Relaxed surfaces of BaHgSn (P63/mmc)

Miller indices refer to the conventional cell with roughly a = 5.1 Å, c = 9.8 Å. A slab's termination, or an adsorbate's site, needn't be the most stable one. Unless it was free, the lattice is the bulk crystal's, which may come from another functional.

A (10-12) slab (10 Ba, 10 Hg and 10 Sn atoms), relaxed in r2SCAN with the first 6 atoms held:
30
Lattice="4.9535 0 0 0 12.9247 0 0 0 29.7028" pbc="T T F"
Hg 0 5.24 14.317
Sn 2.477 11.702 14.317
Ba 0 1.534 14.851
Ba 2.477 7.996 14.851
Sn 2.477 4.291 15.386
Hg 0 10.753 15.386
Ba 0 7.404 8.186
Hg 0 11.246 8.203
Sn 2.477 4.933 8.27
Ba 2.477 0.947 8.551
Sn 2.477 10.093 8.996
Hg 0 3.801 9.118
Hg 2.477 7.564 10.685
Sn 0 1.601 11.083
Ba 0 10.749 11.692
Ba 2.477 4.276 11.793
Hg 2.477 0.538 12.095
Sn 0 7.232 12.225
Sn 0 8.761 17.478
Hg 2.477 2.53 17.608
Ba 2.477 11.717 17.91
Ba 0 5.243 18.011
Sn 0 1.467 18.62
Hg 2.477 8.429 19.018
Hg 0 12.191 20.585
Sn 2.477 5.9 20.707
Ba 2.477 2.121 21.152
Sn 2.477 11.06 21.433
Hg 0 4.747 21.5
Ba 0 8.589 21.517

A (0001) slab (8 Ba, 8 Hg and 8 Sn atoms), relaxed in r2SCAN with the first 14 atoms held:
24
Lattice="4.9535 0 0 0 8.5797 0 0 0 35.1326" pbc="T T F"
Ba 0 0 12.733
Ba 2.477 4.29 12.733
Sn 2.477 1.43 15.15
Hg 0 2.86 15.15
Sn 0 5.72 15.15
Hg 2.477 7.15 15.15
Ba 0 0 17.566
Ba 2.477 4.29 17.566
Hg 2.477 1.43 19.983
Sn 0 2.86 19.983
Hg 0 5.72 19.983
Sn 2.477 7.15 19.983
Ba 0 0 22.399
Ba 2.477 4.29 22.399
Ba 0 0.072 8.348
Sn 2.477 7.102 10.144
Hg 0 5.652 10.255
Hg 2.477 1.474 10.45
Sn 0 2.867 10.4
Sn 2.477 1.422 24.732
Hg 0 2.816 24.683
Hg 2.477 7.217 24.878
Sn 0 5.768 24.989
Ba 2.477 4.218 26.785

A (10-13) slab (20 Ba, 20 Hg and 20 Sn atoms), relaxed in r2SCAN with the first 18 atoms held:
60
Lattice="9.907 0 0 2.4767 16.0954 0 0 0 28.6816" pbc="T T F"
Sn 2.477 8.4 12.838
Sn 7.43 8.4 12.838
Ba 2.477 12.138 13.053
Ba 7.43 12.138 13.053
Sn 2.477 15.876 13.267
Sn 7.43 15.876 13.267
Hg 4.953 14.733 14.126
Hg 9.907 14.733 14.126
Ba 2.477 2.375 14.341
Ba 7.43 2.375 14.341
Hg 2.477 6.113 14.556
Hg 7.43 6.113 14.556
Sn 4.953 4.97 15.414
Sn 9.907 4.97 15.414
Ba 4.953 8.708 15.629
Ba 9.907 8.708 15.629
Sn 4.953 12.446 15.844
Sn 9.907 12.446 15.844
Ba 9.908 3.652 8.2
Sn 9.91 7.114 8.63
Sn 4.952 7.22 8.734
Ba 2.45 9.53 8.927
Ba 7.458 9.514 8.919
Hg 2.527 5.863 9.331
Hg 7.381 5.863 9.332
Hg 2.487 13.197 9.627
Hg 7.421 13.087 9.687
Sn 4.936 11.839 10.333
Sn 9.925 11.866 10.315
Sn 2.493 3.122 10.534
Sn 7.414 3.122 10.535
Ba 4.955 15.519 10.573
Ba 9.907 15.512 10.571
Hg 4.958 8.986 11.346
Hg 4.953 2.01 11.437
Hg 9.903 9.046 11.38
Hg 9.908 2.054 11.503
Ba 4.953 5.563 11.868
Ba 9.908 5.662 11.936
Ba 7.429 15.184 16.745
Ba 2.477 15.283 16.813
Hg 4.953 2.696 17.179
Hg 9.907 2.741 17.245
Hg 7.434 11.8 17.302
Hg 2.472 11.859 17.336
Sn 2.46 1.628 18.147
Sn 7.447 1.628 18.147
Ba 2.476 5.327 18.109
Ba 7.43 5.334 18.11
Sn 2.494 9.007 18.348
Sn 7.412 8.98 18.367
Hg 9.917 7.759 18.994
Hg 4.944 7.649 19.055
Hg 9.957 14.983 19.35
Hg 4.903 14.983 19.35
Ba 4.98 11.316 19.755
Ba 9.879 11.331 19.763
Sn 2.479 13.626 19.947
Sn 7.427 13.732 20.052
Ba 4.953 1.098 20.481

A (10-11) slab (16 Ba, 16 Hg and 16 Sn atoms), relaxed in r2SCAN with the first 18 atoms held:
48
Lattice="9.907 0 0 2.4767 10.5755 0 0 0 31.4842" pbc="T T F"
Sn 4.953 9.884 13.455
Sn 9.907 9.884 13.455
Ba 2.477 7.095 13.782
Ba 7.43 7.095 13.782
Sn 4.953 4.306 14.108
Sn 9.907 4.306 14.108
Hg 2.477 3.726 15.415
Hg 7.43 3.726 15.415
Ba 4.953 0.937 15.742
Ba 9.907 0.937 15.742
Hg 4.953 8.724 16.069
Hg 9.907 8.724 16.069
Sn 2.477 8.144 17.376
Sn 7.43 8.144 17.376
Ba 4.953 5.355 17.703
Ba 9.907 5.355 17.703
Sn 2.477 2.566 18.029
Sn 7.43 2.566 18.029
Ba 9.842 4.278 8.297
Hg 2.438 1.456 8.806
Sn 5.137 0.951 9.236
Hg 6.02 3.63 9.234
Sn 9.67 1.065 9.471
Ba 4.84 8.743 9.896
Ba 9.947 8.862 9.889
Sn 7.348 6.092 10.038
Sn 2.406 6.076 10.056
Hg 9.894 5.495 11.517
Hg 4.841 5.556 11.507
Ba 2.502 2.763 11.928
Ba 7.52 2.627 12.003
Hg 4.922 0.005 12.053
Hg 2.525 10.502 12.094
Hg 4.905 1.948 19.39
Hg 9.938 1.87 19.432
Ba 9.817 9.824 19.482
Ba 4.928 9.688 19.556
Hg 2.589 6.894 19.977
Hg 7.443 6.955 19.967
Sn 5.024 6.374 21.429
Sn 9.989 6.358 21.446
Ba 7.391 3.589 21.595
Ba 2.59 3.707 21.588
Sn 5.19 0.81 22.013
Sn 9.723 0.924 22.248
Hg 11.318 8.821 22.25
Hg 2.515 0.419 22.678
Ba 7.495 8.172 23.187
